Relaxed structures from a DFT study of these cases:
- the reaction Al(HCOO)* + F* + HCOOH(g) → Al(HCOO)2* + HF(g) at a top Al atom (originally bonded to 3 O and 3 F) on fluorinated α-Al2O3(0001), with 15.3 F per nm²
- the reaction Al(HCOO)2* + F* → Al vacancy + AlF(HCOO)2(g) at a top Al atom (originally bonded to 3 O and 3 F) on fluorinated α-Al2O3(0001), with 15.3 F per nm²
- the reaction Al* + 3 F* → Al vacancy + AlF3(g) at a top Al atom (originally bonded to 3 O and 3 F) on fluorinated α-Al2O3(0001), with 15.3 F per nm²
- the reaction Al* + 3 F* + 2 HCOOH(g) → Al vacancy + AlF(HCOO)2(g) + 2 HF(g) at a top Al atom (originally bonded to 3 O and 3 F) on fluorinated α-Al2O3(0001), with 15.3 F per nm²
- a top Al atom (originally bonded to 3 O and 3 F) carrying 1 HCOO (the surface has 1 F fewer) on fluorinated α-Al2O3(0001), with 15.3 F per nm²
- a top Al atom (originally bonded to 3 O and 3 F) carrying 2 HCOO (the surface has 2 F fewer) on fluorinated α-Al2O3(0001), with 15.3 F per nm²

They can include metastable forms and reference structures, such as a clean host or a free molecule. Learned potentials proposed many of the starting structures, and made any amorphous part.

A slab (42 Al, 2 C, 40 F, 2 H and 46 O atoms), relaxed in r2SCAN+rVV10 with the first 28 atoms held:
132
Lattice="12.5758 0 0 -6.2879 10.891 0 0 0 25" pbc="T T F"
F 10.91 0.639 6
F 1.387 1.123 6.001
F 3.873 1.349 6.001
F 6.419 2.195 6.001
F 9.472 2.679 6
F -0.618 2.905 6
F 1.928 3.751 6
F 4.981 4.235 6
F 7.466 4.461 6
F -2.563 5.307 6
F 0.489 5.791 6
F 2.975 6.017 6
F 5.521 6.863 6
F -4.002 7.347 6
F -1.516 7.573 6
F 1.03 8.419 6.001
F 4.082 8.903 6
F 6.568 9.129 6
F -3.462 9.975 6
F -0.409 10.459 6
F 2.077 10.684 6
Al 5.391 1.038 6.824
Al 0.899 2.593 6.824
Al 8.984 4.149 6.824
Al 4.492 5.705 6.824
Al 0.001 7.261 6.824
Al -4.491 8.817 6.824
Al 3.594 10.373 6.824
Al 2.694 0.518 7.154
Al 10.781 2.074 7.153
Al 6.289 3.632 7.151
Al 1.798 5.186 7.152
Al -2.695 6.743 7.152
Al 5.39 8.299 7.155
Al 0.9 9.853 7.151
O 4.28 0.077 8.063
O 6.78 0.557 8.063
O 9.607 0.924 8.063
O -0.208 1.63 8.071
O 2.286 2.108 8.069
O 5.115 2.48 8.064
O 7.873 3.189 8.064
O 10.371 3.669 8.064
O 0.624 4.034 8.064
O 3.383 4.741 8.062
O 5.881 5.225 8.065
O 8.705 5.594 8.066
O -1.11 6.299 8.064
O 1.386 6.78 8.061
O 4.216 7.146 8.064
O 6.973 7.862 8.072
O -3.105 8.336 8.064
O -0.277 8.702 8.061
O 2.484 9.411 8.064
O 4.983 9.89 8.072
O -4.772 10.259 8.079
Al 12.571 0.001 8.901
Al 8.089 1.556 8.874
Al 3.595 3.113 8.877
Al -0.895 4.667 8.877
Al 7.184 6.228 8.884
Al 2.695 7.777 8.878
Al -1.797 9.334 8.869
Al 5.395 1.038 9.421
Al 0.901 2.586 9.429
Al 8.984 4.154 9.421
Al 4.494 5.71 9.426
Al 0.001 7.258 9.42
Al -4.501 8.824 9.438
Al 3.598 10.365 9.428
O 8.366 0.113 10.239
O 11.188 0.492 10.239
O 3.877 1.672 10.237
O 6.699 2.038 10.239
O 9.195 2.519 10.234
O -0.622 3.229 10.234
O 2.208 3.589 10.241
O 4.71 4.076 10.239
O 7.468 4.782 10.241
O -2.287 5.154 10.238
O 0.211 5.626 10.236
O 2.957 6.325 10.22
O 5.806 6.707 10.241
O 8.301 7.192 10.248
O -1.519 7.89 10.237
O 1.305 8.258 10.234
O 3.801 8.731 10.24
O -3.176 9.82 10.241
O -0.672 10.292 10.227
O 1.116 0.955 10.268
O 6.555 9.452 10.285
Al 10.776 2.089 11.145
Al 2.716 0.523 11.159
Al 6.295 3.633 11.16
Al 1.793 5.18 11.156
Al -2.694 6.745 11.16
Al 5.374 8.288 11.205
Al 0.909 9.849 11.152
Al 12.557 0.008 11.516
Al 8.081 1.557 11.467
Al 3.606 3.125 11.471
Al -0.9 4.674 11.472
Al 7.188 6.222 11.478
Al 2.688 7.759 11.468
Al -1.774 9.333 11.453
F 7.064 0.395 12.306
F 9.597 1.251 12.306
F -0.493 1.516 12.305
F 2.601 1.969 12.324
F 5.118 2.801 12.307
F 7.605 3.022 12.308
F -1.943 3.526 12.298
F 0.612 4.346 12.304
F 3.107 4.587 12.304
F 6.166 5.062 12.31
F 8.708 5.917 12.312
F -1.381 6.144 12.306
F 1.646 6.617 12.297
F 4.201 7.354 12.251
F 6.706 7.676 12.333
F -2.812 8.199 12.314
F -0.269 9.016 12.3
F 2.216 9.236 12.3
F -2.207 10.826 12.283
O 5.182 9.749 12.397
O -4.74 10.584 12.408
C 4.686 9.882 13.692
C -4.577 10.457 13.755
H 10.936 0.043 13.98
H -3.531 10.298 14.032
O 4.333 8.964 14.35
O -5.485 10.511 14.524

A slab (42 Al, 2 C, 40 F, 2 H and 46 O atoms), relaxed in r2SCAN+rVV10 with the first 28 atoms held:
132
Lattice="12.5758 0 0 -6.2879 10.891 0 0 0 25" pbc="T T F"
F 10.91 0.639 6
F 1.387 1.123 6.001
F 3.873 1.349 6.001
F 6.419 2.195 6.001
F 9.472 2.679 6
F -0.618 2.905 6
F 1.928 3.751 6
F 4.981 4.235 6
F 7.466 4.461 6
F -2.563 5.307 6
F 0.489 5.791 6
F 2.975 6.017 6
F 5.521 6.863 6
F -4.002 7.347 6
F -1.516 7.573 6
F 1.03 8.419 6.001
F 4.082 8.903 6
F 6.568 9.129 6
F -3.462 9.975 6
F -0.409 10.459 6
F 2.077 10.684 6
Al 5.391 1.038 6.824
Al 0.899 2.593 6.824
Al 8.984 4.149 6.824
Al 4.492 5.705 6.824
Al 0.001 7.261 6.824
Al -4.491 8.817 6.824
Al 3.594 10.373 6.824
Al 2.693 0.518 7.155
Al 10.781 2.074 7.154
Al 6.289 3.631 7.151
Al 1.797 5.185 7.151
Al -2.694 6.742 7.152
Al 5.391 8.299 7.154
Al 0.9 9.854 7.151
O 4.279 0.077 8.064
O 6.78 0.558 8.063
O 9.607 0.923 8.064
O -0.208 1.63 8.073
O 2.286 2.108 8.069
O 5.115 2.48 8.065
O 7.872 3.19 8.064
O 10.371 3.67 8.063
O 0.625 4.035 8.064
O 3.383 4.741 8.063
O 5.881 5.225 8.065
O 8.705 5.594 8.065
O -1.11 6.3 8.064
O 1.387 6.78 8.061
O 4.215 7.146 8.062
O 6.973 7.86 8.071
O -3.105 8.337 8.065
O -0.277 8.702 8.061
O 2.483 9.411 8.063
O 4.983 9.89 8.073
O -4.772 10.259 8.078
Al 12.572 0.001 8.907
Al 8.09 1.558 8.877
Al 3.594 3.11 8.878
Al -0.895 4.666 8.878
Al 7.185 6.228 8.881
Al 2.696 7.778 8.87
Al -1.797 9.335 8.87
Al 5.395 1.038 9.422
Al 0.899 2.585 9.432
Al 8.985 4.153 9.422
Al 4.493 5.705 9.423
Al -0.001 7.259 9.419
Al -4.499 8.826 9.438
Al 3.6 10.368 9.428
O 8.367 0.11 10.239
O 11.19 0.487 10.242
O 3.876 1.674 10.239
O 6.7 2.037 10.241
O 9.195 2.52 10.231
O -0.624 3.234 10.231
O 2.207 3.589 10.242
O 4.711 4.075 10.239
O 7.467 4.782 10.241
O -2.288 5.158 10.237
O 0.212 5.63 10.237
O 2.96 6.326 10.226
O 5.799 6.705 10.241
O 8.298 7.192 10.247
O -1.52 7.892 10.237
O 1.305 8.261 10.234
O 3.801 8.727 10.237
O -3.178 9.822 10.246
O -0.671 10.292 10.227
O 1.119 0.952 10.269
O 6.555 9.451 10.279
Al 2.71 0.529 11.17
Al 10.779 2.086 11.156
Al 6.296 3.63 11.16
Al 1.79 5.178 11.156
Al -2.695 6.747 11.161
Al 5.378 8.29 11.184
Al 0.91 9.854 11.154
Al 12.558 0.009 11.528
Al 8.089 1.557 11.472
Al 3.608 3.127 11.471
Al -0.902 4.674 11.473
Al 7.189 6.218 11.475
Al 2.682 7.759 11.452
Al -1.774 9.335 11.453
F 7.068 0.394 12.308
F 9.603 1.252 12.295
F -0.465 1.538 12.279
F 2.604 1.977 12.33
F 5.118 2.802 12.309
F 7.605 3.025 12.306
F -1.946 3.531 12.297
F 0.612 4.351 12.305
F 3.109 4.591 12.304
F 6.163 5.062 12.31
F 8.707 5.92 12.311
F -1.381 6.148 12.305
F 1.65 6.619 12.299
F 4.187 7.387 12.287
F 6.689 7.664 12.326
F -2.813 8.203 12.314
F -0.267 9.016 12.3
F 2.221 9.228 12.309
F -2.203 10.83 12.281
O 5.18 9.736 12.388
O -4.743 10.587 12.42
C 4.758 9.778 13.705
C -4.497 10.24 13.724
H 4.505 8.779 14.07
H -3.529 10.619 14.066
O 4.678 10.788 14.321
O -5.251 9.602 14.385

A slab (42 Al, 2 C, 40 F, 2 H and 46 O atoms), relaxed in r2SCAN+rVV10 with the first 28 atoms held:
132
Lattice="12.5758 0 0 -6.2879 10.891 0 0 0 25" pbc="T T F"
F 10.91 0.639 6
F 1.387 1.123 6.001
F 3.873 1.349 6.001
F 6.419 2.195 6.001
F 9.472 2.679 6
F -0.618 2.905 6
F 1.928 3.751 6
F 4.981 4.235 6
F 7.466 4.461 6
F -2.563 5.307 6
F 0.489 5.791 6
F 2.975 6.017 6
F 5.521 6.863 6
F -4.002 7.347 6
F -1.516 7.573 6
F 1.03 8.419 6.001
F 4.082 8.903 6
F 6.568 9.129 6
F -3.462 9.975 6
F -0.409 10.459 6
F 2.077 10.684 6
Al 5.391 1.038 6.824
Al 0.899 2.593 6.824
Al 8.984 4.149 6.824
Al 4.492 5.705 6.824
Al 0.001 7.261 6.824
Al -4.491 8.817 6.824
Al 3.594 10.373 6.824
Al 2.694 0.518 7.154
Al 10.781 2.074 7.153
Al 6.289 3.63 7.152
Al 1.798 5.187 7.151
Al -2.696 6.743 7.151
Al 5.391 8.3 7.156
Al 0.9 9.853 7.153
O 4.281 0.076 8.064
O 6.781 0.555 8.066
O 9.61 0.924 8.07
O -0.213 1.632 8.071
O 2.286 2.111 8.065
O 5.115 2.479 8.065
O 7.874 3.186 8.065
O 10.37 3.668 8.063
O 0.622 4.036 8.062
O 3.382 4.741 8.063
O 5.88 5.222 8.065
O 8.703 5.591 8.064
O -1.11 6.302 8.06
O 1.388 6.782 8.061
O 4.217 7.147 8.063
O 6.973 7.858 8.069
O -3.104 8.334 8.063
O -0.277 8.704 8.064
O 2.485 9.413 8.066
O 4.983 9.896 8.077
O -4.771 10.258 8.073
Al 0.003 0.003 8.902
Al 8.089 1.554 8.878
Al 3.594 3.11 8.878
Al -0.898 4.67 8.866
Al 7.184 6.225 8.882
Al 2.698 7.78 8.875
Al -1.8 9.333 8.879
Al 5.392 1.034 9.423
Al 0.895 2.59 9.425
Al 8.983 4.151 9.421
Al 4.493 5.703 9.424
Al 0.002 7.266 9.419
Al -4.5 8.817 9.433
Al 3.607 10.37 9.439
O 8.371 0.112 10.249
O 1.111 0.959 10.245
O 3.87 1.668 10.236
O 6.698 2.034 10.241
O 9.198 2.519 10.243
O -0.627 3.238 10.234
O 2.2 3.59 10.24
O 4.702 4.07 10.241
O 7.464 4.772 10.24
O -2.287 5.163 10.226
O 0.215 5.632 10.231
O 2.96 6.326 10.222
O 5.804 6.695 10.238
O 8.298 7.182 10.239
O -1.517 7.894 10.237
O 1.308 8.263 10.239
O 3.809 8.732 10.246
O -3.177 9.815 10.231
O -0.677 10.296 10.24
O 11.195 0.495 10.274
O 6.551 9.444 10.267
Al 1.795 5.182 11.15
Al 2.703 0.513 11.153
Al 10.783 2.097 11.163
Al 6.284 3.625 11.162
Al -2.698 6.753 11.155
Al 5.391 8.27 11.198
Al 0.904 9.85 11.162
Al -0.906 4.694 11.447
Al 8.081 1.557 11.472
Al 3.591 3.108 11.474
Al 7.194 6.203 11.476
Al 2.69 7.762 11.462
Al -1.789 9.337 11.474
Al -6.277 10.876 11.516
F 7.069 0.393 12.316
F 9.592 1.268 12.331
F 2.559 1.953 12.306
F 5.103 2.79 12.307
F 7.594 3.019 12.312
F -1.966 3.565 12.291
F 0.597 4.355 12.304
F 3.093 4.573 12.308
F 6.159 5.054 12.309
F 8.716 5.898 12.301
F -1.377 6.154 12.299
F 1.65 6.615 12.295
F 4.196 7.368 12.265
F 6.718 7.653 12.319
F -2.825 8.186 12.304
F -0.274 9.018 12.307
F 2.222 9.232 12.315
F -4.725 10.536 12.28
F -2.261 10.814 12.297
O -0.447 1.524 12.39
O 5.237 9.712 12.414
C -0.173 1.833 13.692
C 4.837 9.716 13.742
H -0.507 2.84 13.957
H 4.455 10.7 14.028
O 0.36 1.066 14.431
O 4.878 8.761 14.44

A slab (42 Al, 2 C, 40 F, 2 H and 46 O atoms), relaxed in r2SCAN+rVV10 with the first 28 atoms held:
132
Lattice="12.5758 0 0 -6.2879 10.891 0 0 0 25" pbc="T T F"
F 10.91 0.639 6
F 1.387 1.123 6.001
F 3.873 1.349 6.001
F 6.419 2.195 6.001
F 9.472 2.679 6
F -0.618 2.905 6
F 1.928 3.751 6
F 4.981 4.235 6
F 7.466 4.461 6
F -2.563 5.307 6
F 0.489 5.791 6
F 2.975 6.017 6
F 5.521 6.863 6
F -4.002 7.347 6
F -1.516 7.573 6
F 1.03 8.419 6.001
F 4.082 8.903 6
F 6.568 9.129 6
F -3.462 9.975 6
F -0.409 10.459 6
F 2.077 10.684 6
Al 5.391 1.038 6.824
Al 0.899 2.593 6.824
Al 8.984 4.149 6.824
Al 4.492 5.705 6.824
Al 0.001 7.261 6.824
Al -4.491 8.817 6.824
Al 3.594 10.373 6.824
Al 6.291 3.631 7.148
Al 1.797 5.187 7.145
Al -2.695 6.74 7.146
Al 0.9 9.857 7.147
Al 2.67 0.51 7.163
Al 10.797 2.056 7.165
Al 5.397 8.324 7.163
O 9.573 0.93 8.037
O 2.308 2.133 8.044
O 6.984 7.825 8.037
O 4.276 0.083 8.08
O 6.768 0.558 8.07
O -0.198 1.639 8.086
O 5.115 2.481 8.077
O 7.865 3.192 8.07
O 10.37 3.665 8.072
O 0.633 4.05 8.069
O 3.383 4.753 8.069
O 5.878 5.218 8.069
O 8.712 5.584 8.066
O -1.106 6.298 8.069
O 1.39 6.782 8.07
O 4.218 7.148 8.072
O -3.094 8.32 8.059
O -0.276 8.703 8.069
O 2.468 9.411 8.064
O 4.971 9.896 8.082
O -4.767 10.25 8.086
Al 8.083 1.557 8.868
Al 3.592 3.121 8.851
Al -0.894 4.66 8.871
Al 7.192 6.218 8.867
Al 2.7 7.791 8.861
Al -1.804 9.328 8.864
Al 12.571 0 9.129
Al 5.386 1.039 9.428
Al 0.905 2.58 9.405
Al 8.988 4.146 9.421
Al 4.501 5.717 9.417
Al 0.002 7.26 9.423
Al -4.517 8.805 9.396
Al 3.604 10.393 9.404
O 8.348 0.11 10.241
O 11.118 0.51 10.195
O 1.174 1.018 10.214
O 9.188 2.517 10.241
O -0.607 3.232 10.243
O 4.721 4.081 10.243
O 7.47 4.78 10.248
O -2.285 5.151 10.243
O 2.979 6.337 10.248
O 5.8 6.705 10.246
O 8.307 7.175 10.238
O 3.802 8.754 10.25
O 6.578 9.378 10.194
O -3.177 9.782 10.224
O 3.858 1.672 10.285
O 6.688 2.039 10.257
O 2.216 3.605 10.257
O 0.217 5.634 10.257
O -1.509 7.888 10.254
O 1.307 8.262 10.254
O -0.687 10.301 10.252
Al 2.627 0.455 11.028
Al 10.812 2.012 11.082
Al 1.794 5.198 11.147
Al 5.433 8.371 11.079
Al 6.313 3.636 11.16
Al -2.694 6.741 11.156
Al 0.901 9.861 11.153
Al 3.626 3.145 11.43
Al 2.709 7.781 11.446
Al 8.105 1.555 11.463
Al -0.912 4.651 11.464
Al 7.183 6.243 11.461
Al -1.793 9.34 11.462
F 7.085 0.402 12.329
F 9.623 1.226 12.318
F 5.104 2.826 12.334
F 7.605 3.013 12.325
F -1.937 3.488 12.285
F 0.617 4.354 12.331
F 3.117 4.587 12.327
F 6.173 5.077 12.32
F 8.69 5.934 12.324
F -1.392 6.116 12.322
F 1.696 6.627 12.324
F 4.228 7.513 12.31
F 6.688 7.713 12.32
F -2.815 8.191 12.322
F -0.284 9.049 12.328
F 2.221 9.235 12.334
F -2.328 10.823 12.276
F -0.465 1.592 12.392
F -4.708 10.449 12.367
O 2.534 2.014 12.475
O 5.275 9.811 12.546
Al 0.271 0.287 13.177
C 2.184 2.119 13.692
C 4.911 9.723 13.766
H 4.116 9.055 14.088
O 1.335 1.374 14.226
H 2.647 2.906 14.292
O 5.539 10.473 14.567

A molecule (1 Al, 2 C, 1 F, 2 H and 4 O atoms), relaxed in r2SCAN+rVV10:
10
pbc="F F F"
Al 0.214 0.335 0.454
F 0.797 1.247 1.689
O 0.985 0.49 -1.254
C 0.08 1.346 -1.535
O -0.772 1.604 -0.647
H 0.058 1.829 -2.516
O 0.864 -1.46 0.842
C -0.349 -1.766 0.966
O -1.213 -0.847 0.773
H -0.665 -2.779 1.229
